Relaxed structures: Hf3Bi on amorphous Al2O3

The learned potential PET-MAD made the oxide and the electrode by melting and quenching. DFT then relaxed the atoms toward forces of 0.1 eV/Å.

A periodic stack of oxide and electrode (Al58Bi12Hf35O87), relaxed in r2SCAN:
192
Lattice="10.5 0 0 0 10.5 0 0 0 27.5783" pbc="T T T"
Al 3.266 6.203 0.279
O 6.632 3.847 0.424
O 9.471 4.845 0.393
O 3.086 4.469 0.475
Al 0.671 0.791 0.56
Al 6.157 2.128 0.554
O 6.963 6.342 0.564
O 4.388 1.729 0.699
O 2.08 10.142 0.879
Al 3.935 10.466 0.894
Al 3.07 2.883 1.003
O 1.465 6.455 1.142
Al 1.52 8.264 1.123
Al 6.106 7.894 1.189
O 10.114 8.534 1.348
Al 7.917 5.054 1.367
O 4.503 6.994 1.511
Al 0.102 5.533 1.581
O 5.334 9.683 1.695
O 0.106 1.452 2.119
O 6.603 1.62 2.214
O 9.175 6.303 2.426
O 2.787 2.695 2.745
O 7.042 7.964 2.707
O 0.675 4.402 2.789
O 2.378 8.265 2.754
Al 8.896 8.252 2.795
O 8.505 10.074 2.777
Al 6.699 10.333 2.761
O 7.754 4.328 2.98
Al 1.003 2.694 3.066
Al 3.742 7.082 3.119
Al 6.944 2.836 3.484
Al 9.676 0.763 3.597
O 3.141 5.491 3.551
Al 3.594 3.819 3.95
Al 8.604 5.7 4.094
O 8.262 1.876 4.23
Al 1.516 8.739 4.208
Al 1.294 5.304 4.34
O 5.302 3.236 4.399
O 0.132 9.834 4.385
O 6.287 9.855 4.383
O 0.475 1.924 4.531
O 4.746 7.615 4.538
O 8.779 7.625 4.508
Al 6.609 7.853 4.538
O 6.953 5.973 4.926
O 1.343 7.064 4.904
O 10.069 5.107 4.984
O 2.163 3.868 5.077
O 2.751 9.533 5.154
Al 3.895 8.353 5.931
Al 8.201 1.958 6.027
Al 1.503 2.413 5.962
Al 6.333 10.15 6.119
O 3.551 1.969 6.157
Al 5.187 2.706 6.204
Al 0.018 10.189 6.23
O 6.469 1.452 6.321
O 8.243 3.688 6.344
Al 8.731 7.748 6.342
O 7.12 8.52 6.28
Al 3.153 0.267 6.425
O 9.027 0.507 6.436
Al 7.123 5.094 6.497
O 1.431 0.674 6.714
Al 1.235 7.229 6.748
O 10.356 8.456 6.734
O 4.669 9.807 6.66
Al 9.821 4.685 6.779
O 8.565 6.093 6.94
O 0.279 3.114 7.038
O 5.689 4.174 7.15
O 2.855 7.658 7.083
O 0.659 5.76 7.487
Hf 0.349 2.439 8.976
Hf 5.718 4.619 9.323
Hf 0.932 5.216 9.479
Bi 7.265 7.144 9.645
Bi 5.283 0.227 9.846
Bi 3.457 6.389 9.924
Bi 10.473 9.963 9.867
Hf 3.249 2.586 10.252
Hf 8.876 4.391 10.54
Hf 9.838 7.3 11.132
Hf 2.607 10.055 11.271
Hf 6.651 2.669 11.379
Hf 7.812 9.831 11.35
Hf 5.052 8.031 11.797
Hf 10.314 1.776 11.854
Hf 4.32 4.46 12.215
Hf 7.071 5.907 12.526
Hf 1.138 4.389 12.628
Hf 2.054 7.211 12.61
Hf 5.4 0.495 12.958
Hf 2.7 1.926 13.024
Hf 0.184 9.69 13.282
Bi 8.822 3.82 13.823
Hf 8.104 0.882 13.928
Hf 9.804 6.817 14.09
Hf 7.115 8.58 14.071
Hf 3.331 9.388 14.136
Hf 4.784 6.312 14.429
Hf 5.786 3.391 14.665
Hf 0.454 1.795 14.962
Hf 2.765 4.266 15.266
Hf 2.048 7.15 15.615
Hf 7.763 5.926 15.891
Bi 3.373 1.332 15.991
Hf 6.118 0.378 16.092
Hf 9.149 9.861 16.138
Hf 0.083 4.557 16.429
Hf 8.07 2.659 16.65
Bi 4.894 8.131 16.868
Hf 5.297 5.085 17.193
Bi 10.148 7.393 17.331
Bi 0.083 1.544 17.835
Bi 3.002 3.742 18.543
Bi 7.544 0.284 18.692
Bi 7.982 4.803 18.723
Hf 2.517 6.662 18.674
Hf 5.796 2.657 19.005
O 1.189 6.087 19.935
O 3.354 8.028 19.99
Al 0.267 0.814 20.448
O 6.573 7.204 20.718
O 0.914 9.632 20.831
O 0.852 2.371 20.857
Al 6.382 5.184 20.921
Al 4.85 7.561 20.893
O 6.02 3.292 21.023
O 4.66 5.761 21.305
Al 2.522 9.021 21.424
Al 0.668 6.421 21.507
O 9.466 0.461 21.633
O 9.704 7.408 21.573
Al 7.921 7.256 21.85
Al 9.873 9.239 21.969
O 4.455 8.831 22.051
O 1.98 7.455 22.226
Al 0.987 3.133 22.346
Al 3.901 4.688 22.428
O 7.136 0.89 22.474
O 7.422 5.653 22.511
Al 6.183 2.371 22.619
O 2.719 3.396 22.684
O 0.545 4.959 22.653
O 8.075 8.773 22.707
O 2.575 10.29 22.825
Al 8.86 1.538 23.016
O 4.759 1.238 23.332
O 7.821 3.056 23.329
O 0.126 1.953 23.444
O 5.095 3.759 23.411
Al 4.305 9.931 23.444
O 0.117 9.473 23.556
Al 7.307 10.057 23.576
O 3.609 5.781 23.842
Al 2.684 7.258 23.817
Al 1.266 0.39 23.944
Al 3.664 2.453 23.933
Al 7.703 4.682 23.984
Al 0.373 5.402 24.368
O 8.489 0.481 24.578
O 3.556 8.572 24.566
O 5.935 9.699 24.604
O 1.103 6.984 24.656
O 2.275 1.65 24.779
O 9.189 5.169 24.878
Al 4.654 4.887 25.001
Al 0.243 8.553 25.043
O 6.477 4.938 25.286
O 3.711 3.457 25.478
O 1.415 9.81 25.596
O 0.896 4.258 25.662
Al 2.078 2.962 25.981
O 9.504 8.138 26.109
Al 2.95 9.114 26.117
Al 8.531 1.134 26.209
O 9.03 2.709 26.325
Al 9.703 4.215 26.341
Al 6.078 9.933 26.368
O 4.564 5.899 26.539
O 4.351 9.955 26.808
O 6.809 1.029 26.852
Al 6.148 5.282 27.01
O 9.638 0.205 27.311
O 2.627 7.85 27.258
O 7.136 8.912 27.472
Al 9.028 8.989 27.497
O 1.694 2.192 27.558

A periodic stack of oxide and electrode (Al58Bi12Hf35O87), relaxed in r2SCAN:
192
Lattice="10.5 0 0 0 10.5 0 0 0 27.5835" pbc="T T T"
O 5.496 2.156 0.092
O 4.701 5.018 0.085
O 0.447 7.219 0.06
Al 6.701 8.375 0.178
O 7.595 3.927 0.326
O 6.534 10.072 0.316
O 1.185 1.493 0.596
Al 5.916 3.831 0.583
O 5.279 7.516 0.735
O 8.355 7.988 0.742
Al 1.355 3.248 0.882
O 1.241 9.425 1.034
Al 3.218 5.087 1.083
Al 6.455 1.034 1.167
Al 8.62 3.357 1.579
O 8.131 1.567 1.74
O 2.415 6.524 1.739
O 2.929 3.482 1.796
O 10.397 3.715 1.792
Al 0.99 7.696 1.786
Al 1.539 0.381 1.995
O 5.572 3.851 2.344
O 9.995 6.7 2.497
Al 5.216 7.455 2.488
O 5.404 1.251 2.583
Al 8.408 7.522 2.618
O 6.837 6.673 2.655
Al 4.169 2.635 2.794
Al 8.868 0.432 2.906
O 2.947 0.954 2.857
O 4.476 8.924 2.856
O 0.146 0.325 3.05
O 8.324 4.413 2.97
Al 10.172 4.996 3.196
O 8.174 9.296 3.162
Al 4.374 0.002 3.334
Al 6.657 4.981 3.277
O 4.362 6.208 3.385
Al 2.63 6.556 3.575
O 1.508 8.008 3.593
O 1.417 5.214 3.834
O 8.843 1.138 4.5
O 3.84 2.925 4.555
O 8.441 7.25 4.694
Al 0.152 0.457 4.873
O 6.108 5.036 4.917
O 4.857 0.248 5.026
O 9.84 4.65 5.019
Al 8.212 8.971 4.984
O 0.828 2.055 5.127
Al 0.85 8.389 5.223
O 5.639 7.905 5.303
O 9.89 9.396 5.332
Al 4.85 6.337 5.364
O 2.98 6.44 5.431
Al 2.369 2.739 5.6
Al 1.45 5.551 5.621
Al 4.833 1.898 5.7
O 1.723 9.918 5.654
Al 9.086 6.088 5.843
O 6.474 2.509 5.883
Al 7.882 1.402 5.961
Al 10.263 3.232 6.029
O 0.312 6.859 6.05
O 7.247 10.127 5.992
Al 5.554 9.423 6.063
O 1.45 4.01 6.46
O 3.279 1.625 6.596
Al 6.538 4.474 6.571
O 9.137 2.23 6.836
O 8.081 5.204 6.921
Al 2.803 10.445 6.965
O 5.147 5.645 7.064
O 4.305 9.546 7.319
Bi 5.428 2.844 8.83
Bi 7.23 8.013 8.841
Hf 4.777 5.945 9.036
Bi 1.673 0.158 9.362
Hf 4.451 8.965 9.365
Bi 2.123 4.788 10.263
Hf 1.767 7.799 10.331
Hf 7.71 3.79 10.544
Bi 8.592 0.96 10.841
Hf 4.502 1.004 10.891
Hf 9.485 8.671 10.949
Hf 6.772 6.6 11.374
Hf 4.987 4.213 11.627
Hf 10.085 5.746 11.721
Hf 6.463 9.476 11.873
Hf 1.609 0.029 12.268
Hf 3.964 7.144 12.257
Hf 10.041 3.002 12.536
Hf 6.471 1.936 13.014
Hf 0.933 7.838 13.21
Hf 2.177 4.904 13.398
Hf 8.421 7.689 13.414
Bi 3.406 2.17 13.456
Hf 7.546 4.741 13.46
Hf 9.466 10.479 13.868
Hf 4.222 9.773 14.029
Hf 4.892 4.588 14.643
Hf 10.249 5.039 14.785
Hf 5.807 7.366 14.827
Hf 0.719 2.181 15.002
Hf 6.853 10.23 15.235
Hf 8.263 2.51 15.34
Hf 1.611 9.857 15.286
Hf 2.751 7.074 15.55
Hf 9.649 8.014 15.969
Hf 4.617 1.781 16.158
Hf 2.495 4.168 16.438
Hf 7.708 5.381 16.452
Hf 9.53 0.258 16.968
Hf 4.376 9.353 16.978
Bi 4.826 5.78 17.486
Bi 7.218 8.359 17.727
Bi 1.931 1.464 17.81
Bi 0.294 5.788 17.781
Bi 6.957 1.639 17.925
Hf 9.74 3.042 18.094
Bi 1.319 8.747 18.099
O 9.561 2.821 20.129
O 3.97 7.645 20.358
O 5.838 10.202 20.423
O 2.548 4.841 20.774
Al 2.967 6.454 21.048
Al 4.722 9.049 21.043
O 1.23 7.227 21.111
Al 6.903 0.763 21.25
Al 10.312 1.535 21.21
O 3.145 9.984 21.162
O 8.63 0.495 21.342
O 6.947 2.599 21.295
O 8.616 5.369 21.287
Al 1.655 8.994 21.295
O 0.447 10.28 21.297
O 1.546 2.112 21.354
Al 8.582 3.507 21.519
Al 9.945 6.617 21.519
O 4.004 2.469 21.641
Al 2.911 1.057 21.82
Al 2.502 3.53 21.797
O 9.065 8.053 21.8
O 5.631 5.053 21.857
Al 5.501 3.344 21.996
Al 9.457 9.667 22.101
Al 7.184 5.53 22.467
O 9.75 2.571 22.62
O 5.198 8.621 22.708
O 3.237 6.592 22.884
O 6.313 0.582 22.954
O 0.07 6.089 23.089
O 1.566 8.726 23.129
O 7.888 4.095 23.277
O 2.491 0.79 23.542
Al 1.61 6.991 23.456
O 2.573 3.642 23.644
O 6.709 6.741 23.644
Al 4.781 7.108 23.708
O 9.915 10.14 23.793
O 5.435 3.146 23.85
Al 5.698 9.727 24.066
Al 9.058 3.087 24.162
Al 1.199 10.124 24.205
Al 6.422 1.746 24.26
Al 4.092 4.035 24.633
Al 2.179 2.161 24.656
O 7.431 9.311 24.733
Al 10.174 5.749 24.783
O 8.129 1.665 24.861
Al 7.539 7.546 24.928
O 4.583 5.697 25.038
O 4.568 8.545 25.012
O 1.319 6.346 25.123
Al 8.786 10.459 25.11
O 5.436 0.667 25.24
O 9.939 4.117 25.206
O 0.954 1.179 25.456
O 9.162 7.112 25.493
O 1.63 9.248 25.713
O 3.52 2.67 25.754
Al 3.299 8.932 26.207
O 6.553 7.275 26.327
Al 4.431 1.301 26.525
O 9.691 9.848 26.562
Al 4.92 6.559 26.715
Al 1.712 6.363 26.802
O 3.23 7.251 26.819
Al 1.064 0.038 26.936
O 3.367 0.017 27.002
Al 9.575 8.09 27.025
O 1.877 4.703 27.474

A periodic stack of oxide and electrode (Al58Bi12Hf35O87), relaxed in r2SCAN:
192
Lattice="10.5 0 0 0 10.5 0 0 0 27.6091" pbc="T T T"
O 4.213 3.191 0.021
Al 3.311 1.659 0.143
Al 1.135 8.612 0.1
O 7.549 10.002 0.214
O 5.211 7.959 0.279
O 4.661 0.376 0.441
Al 9.002 5.751 0.426
O 8.451 4.027 0.587
Al 1.776 6.01 0.57
Al 3.986 9.238 0.638
Al 5.75 3.688 0.697
O 6.734 2.234 0.91
O 7.823 6.833 0.92
Al 6.323 0.527 0.968
O 9.475 1.156 1.016
Al 9.258 9.929 1.066
O 0.076 5.652 1.172
Al 6.217 6.949 1.444
O 2.119 7.563 1.418
O 0.689 9.778 1.445
Al 0.844 1.384 1.569
Al 8.605 2.565 1.635
O 5.384 5.27 1.567
O 2.711 1.811 1.946
O 2.286 4.993 2.097
O 0.056 2.979 2.188
O 3.607 9.398 2.362
Al 0.587 4.628 2.551
Al 3.947 5.216 2.71
O 6.325 10.43 2.658
O 9.047 9.347 2.817
O 6.327 7.848 2.915
Al 2.767 7.978 3.021
O 7.94 2.421 3.204
Al 0.306 9.64 3.197
O 0.587 0.836 3.345
Al 3.321 2.429 3.508
O 3.942 6.768 3.497
Al 4.708 10.124 3.539
Al 7.42 9.24 3.641
O 4.337 3.898 3.752
O 4.678 1.332 3.907
Al 6.58 1.693 4.033
Al 0.145 2.471 4.012
O 10.233 4.474 4.084
O 1.336 8.435 4.052
O 1.867 2.974 4.424
Al 5.534 7.46 4.503
O 7.393 0.288 4.833
O 4.668 8.959 4.777
O 7.318 8.163 5.069
O 6.338 2.878 5.328
O 9.905 1.725 5.411
O 5.75 5.915 5.393
O 1.513 5.889 5.49
Al 5.071 4.174 5.618
Al 10.037 5.264 5.689
Al 1.089 7.573 5.695
Al 2.023 4.212 5.801
O 9.852 7.096 5.763
Al 8.582 0.697 6.003
O 8.364 4.832 6.242
Al 8.486 8.071 6.336
O 3.57 3.953 6.384
Al 7.416 3.352 6.637
O 9.223 9.677 6.65
O 0.446 3.915 6.656
Al 6.861 5.813 6.818
Al 10.218 2.39 7.045
O 1.399 8.666 7.023
O 8.4 2.04 7.248
O 6.149 4.3 7.346
O 7.62 7.193 7.584
O 0.526 1.044 7.779
Al 0.168 9.736 7.778
Bi 5.284 9.586 8.733
Bi 4.507 6.551 8.812
Bi 10.348 6.199 9.26
Hf 2.217 8.577 9.26
Bi 3.055 3.222 9.73
Hf 7.366 7.399 9.735
Hf 1.072 0.944 9.788
Hf 9.847 8.921 10.616
Hf 3.7 0.432 10.808
Bi 8.881 1.304 10.783
Hf 2.356 5.983 10.776
Hf 0.18 3.646 11.287
Hf 5.555 2.785 11.414
Bi 7.775 4.904 11.417
Hf 4.608 8.124 11.528
Hf 6.573 10.255 11.544
Hf 1.858 8.935 12.288
Hf 10.256 6.439 12.458
Hf 7.338 7.701 12.781
Hf 2.888 3.424 12.93
Hf 0.868 1.182 13.137
Hf 5.388 5.334 13.303
Hf 8.26 2.566 13.401
Hf 3.966 0.24 13.63
Bi 2.563 6.423 13.643
Hf 9.56 9.28 13.553
Bi 7.007 0.002 14.548
Hf 5.319 2.679 14.458
Hf 8.273 5.673 14.66
Hf 4.943 8.007 14.747
Hf 10.484 3.663 14.974
Hf 2.028 9.544 15.419
Hf 9.843 0.795 15.656
Hf 0.366 7.067 15.663
Hf 2.403 1.984 15.805
Hf 3.556 4.957 15.845
Hf 7.732 3.1 16.321
Hf 8.164 8.305 16.393
Hf 4.876 10.491 16.587
Hf 6.084 6.014 16.705
Hf 8.911 5.615 17.522
Bi 3.429 7.815 17.529
Bi 4.869 2.917 17.598
Bi 1.307 4.643 17.596
Hf 0.114 9.283 17.961
Bi 7.846 0.366 18.138
Hf 10.093 2.291 18.146
Al 8.645 7.767 19.417
O 8.786 5.969 19.591
O 10.394 8.514 19.909
O 9.795 2.802 20.125
Al 9.607 4.607 20.334
O 0.69 5.128 20.544
O 3.39 4.378 20.754
O 7.81 8.32 20.94
O 1.855 1.393 21.136
O 6.091 6.184 21.297
O 7.903 0.895 21.396
Al 2.652 2.908 21.415
Al 8.797 2.328 21.494
Al 0.647 8.582 21.494
O 8.336 4.099 21.607
Al 4.621 5.274 21.611
Al 1.942 5.492 21.592
O 2.303 9.208 21.818
Al 8.278 9.799 21.826
Al 2.878 0.429 22.149
O 3.385 6.405 22.196
Al 6.616 7.737 22.212
Al 7.106 5.096 22.297
O 0.906 7.017 22.329
O 3.908 2.03 22.364
O 9.967 9.539 22.496
O 1.826 3.947 22.643
O 5.65 4.138 22.718
O 5.034 8.394 22.695
Al 3.309 8.072 22.856
O 7.152 9.373 23.132
O 9.241 2.147 23.238
O 7.436 6.479 23.376
Al 4.985 2.686 23.578
O 3.751 10.354 23.579
Al 5.525 9.887 23.743
Al 0.39 6.448 23.893
O 6.201 1.391 24.046
O 9.708 5.144 23.974
Al 9.828 3.432 24.324
Al 2.214 3.987 24.331
Al 10.136 9.556 24.281
Al 7.97 1.419 24.356
O 1.81 5.669 24.578
O 9.851 7.764 24.567
O 2.735 8.15 24.562
O 3.914 3.659 24.764
Al 8.418 6.665 24.857
O 1.036 10.401 24.916
O 0.925 2.916 24.99
O 8.7 10.408 25.067
Al 3.196 9.842 25.296
O 8.434 2.862 25.399
O 5.068 9.329 25.416
O 4.566 6.403 25.647
Al 2.688 6.725 25.718
Al 1.446 1.381 25.79
O 7.335 7.852 25.77
O 3.188 1.103 25.889
Al 5.567 7.782 26.103
Al 4.358 4.581 26.298
O 8.691 5.576 26.254
Al 8.249 9.238 26.395
Al 7.848 4.043 26.523
O 6.15 4.347 26.654
O 1.245 7.111 26.765
O 2.864 5.3 26.966
O 2.706 9.275 27.038
O 9.792 8.952 27.236
O 1.423 1.626 27.507
